Relaxed surfaces of IrMo2Nb3Te8 (P1)

Miller indices refer to the conventional cell with roughly a = 7.2 Å, b = 7.2 Å, c = 7.2 Å, alpha = 94.2°, beta = 91.8°, gamma = 93.0°. A slab's termination, or an adsorbate's site, needn't be the most stable one. Unless it was free, the lattice is the bulk crystal's, which may come from another functional.

A (001) slab (2 Ir, 4 Mo, 6 Nb and 16 Te atoms), relaxed in RPBE with the first 10 atoms held:
28
Lattice="7.3365 0 0 -0.3996 7.3524 0 0 0 28.0394" pbc="T T F"
Te 6.072 1.839 11.181
Te 2.497 0.697 11.925
Nb 3.689 3.161 12.198
Te 5.163 5.599 12.264
Te 1.264 4.402 13.089
Te 4.451 2.776 14.95
Te 0.882 1.604 15.737
Ir 2.179 3.948 15.944
Te 3.567 6.336 16.087
Te -0.082 5.204 16.849
Te 4.784 2.931 7.318
Te 1.36 1.818 8.113
Ir 2.678 4.101 8.494
Te 4.031 6.448 8.5
Te 0.413 5.33 9.272
Mo 3.627 1.77 9.605
Nb 5.163 4.1 9.816
Mo 1.386 2.971 10.616
Nb 2.675 5.474 10.915
Mo 3.158 1.637 17.208
Nb 4.659 4.008 17.408
Mo 0.928 2.881 18.152
Nb 2.168 5.365 18.454
Te 5.604 1.736 18.777
Te 2.09 0.645 19.569
Nb 3.27 3.212 19.737
Te 4.773 5.499 19.858
Te 0.809 4.175 20.623

A (001) slab (2 Ir, 4 Mo, 6 Nb and 16 Te atoms), relaxed in RPBE with the first 14 atoms held:
28
Lattice="7.3365 0 0 -0.3996 7.3524 0 0 0 28.0394" pbc="T T F"
Te 0.809 4.175 6.167
Te 4.773 5.499 6.931
Nb 3.27 3.212 7.052
Te 2.09 0.645 7.22
Te 5.604 1.736 8.013
Nb 2.168 5.365 8.336
Mo 0.928 2.881 8.638
Nb 4.659 4.008 9.382
Mo 3.158 1.637 9.582
Te -0.082 5.204 9.941
Te 3.567 6.336 10.702
Ir 2.179 3.948 10.845
Te 0.882 1.604 11.052
Te 4.451 2.776 11.839
Te 1.15 4.44 13.687
Nb 3.613 3.277 14.552
Te 5.091 5.686 14.56
Te 2.438 0.797 14.851
Te 5.989 1.902 15.626
Nb 2.568 5.542 15.848
Mo 1.296 3.044 16.168
Nb 5.072 4.168 16.96
Mo 3.531 1.839 17.181
Te 0.32 5.402 17.514
Ir 2.589 4.18 18.283
Te 3.931 6.522 18.277
Te 1.271 1.899 18.677
Te 4.692 3.009 19.465

A (001) slab with H added as an adsorbate (1 H, 2 Ir, 4 Mo, 6 Nb and 16 Te atoms), relaxed in RPBE with the first 14 atoms held:
29
Lattice="7.3365 0 0 -0.3996 7.3524 0 0 0 28.0394" pbc="T T F"
Te 0.809 4.175 6.167
Te 4.773 5.499 6.931
Nb 3.27 3.212 7.052
Te 2.09 0.645 7.22
Te 5.604 1.736 8.013
Nb 2.168 5.365 8.336
Mo 0.928 2.881 8.638
Nb 4.659 4.008 9.382
Mo 3.158 1.637 9.582
Te -0.082 5.204 9.941
Te 3.567 6.336 10.702
Ir 2.179 3.948 10.845
Te 0.882 1.604 11.052
Te 4.451 2.776 11.839
Te 1.361 4.375 13.713
Nb 3.775 3.159 14.604
Te 5.307 5.526 14.601
Te 2.595 0.667 14.881
Te 6.159 1.789 15.608
Nb 2.767 5.438 15.946
Mo 1.492 2.937 16.196
Nb 5.252 4.03 17.043
Mo 3.735 1.73 17.188
Te 0.497 5.249 17.559
Te 4.139 6.401 18.272
Ir 2.754 4.027 18.396
Te 1.445 1.719 18.667
Te 4.902 2.823 19.51
H 2.355 4.441 19.912

A (001) slab with S added as an adsorbate (2 Ir, 4 Mo, 6 Nb, 1 S and 16 Te atoms), relaxed in RPBE with the first 14 atoms held:
29
Lattice="7.3365 0 0 -0.3996 7.3524 0 0 0 28.0394" pbc="T T F"
Te 4.784 2.931 6.068
Te 1.36 1.818 6.863
Ir 2.678 4.101 7.244
Te 4.031 6.448 7.25
Te 0.413 5.33 8.022
Mo 3.627 1.77 8.355
Nb 5.163 4.1 8.566
Mo 1.386 2.971 9.366
Nb 2.675 5.474 9.665
Te 6.072 1.839 9.931
Te 2.497 0.697 10.675
Nb 3.689 3.161 10.948
Te 5.163 5.599 11.014
Te 1.264 4.402 11.839
Te 4.541 2.683 13.659
Te 0.994 1.496 14.424
Ir 2.254 3.845 14.567
Te 3.664 6.2 14.743
Te 0.041 5.041 15.622
Mo 3.286 1.554 15.898
Nb 4.675 3.934 16.132
Mo 1.14 2.741 16.869
Nb 2.394 5.192 17.122
Te 5.686 1.562 17.396
Te 2.137 0.499 18.218
Te 4.8 5.256 18.627
Nb 3.713 2.739 19.121
Te 1.171 3.928 19.361
S 4.356 2.299 21.141

A (001) slab (2 Ir, 4 Mo, 6 Nb and 16 Te atoms), relaxed in RPBE with the first 14 atoms held:
28
Lattice="7.3365 0 0 -0.3996 7.3524 0 0 0 28.0394" pbc="T T F"
Te 4.784 2.931 6.068
Te 1.36 1.818 6.863
Ir 2.678 4.101 7.244
Te 4.031 6.448 7.25
Te 0.413 5.33 8.022
Mo 3.627 1.77 8.355
Nb 5.163 4.1 8.566
Mo 1.386 2.971 9.366
Nb 2.675 5.474 9.665
Te 6.072 1.839 9.931
Te 2.497 0.697 10.675
Nb 3.689 3.161 10.948
Te 5.163 5.599 11.014
Te 1.264 4.402 11.839
Te 4.371 2.722 13.727
Te 0.812 1.598 14.443
Ir 2.111 3.939 14.674
Te 3.49 6.318 14.93
Te -0.167 5.18 15.54
Mo 3.055 1.619 15.967
Nb 4.579 3.976 16.176
Mo 0.811 2.854 16.871
Nb 2.044 5.32 17.215
Te 5.504 1.7 17.537
Te 1.96 0.624 18.317
Nb 3.171 3.194 18.487
Te 4.67 5.466 18.637
Te 0.687 4.117 19.365
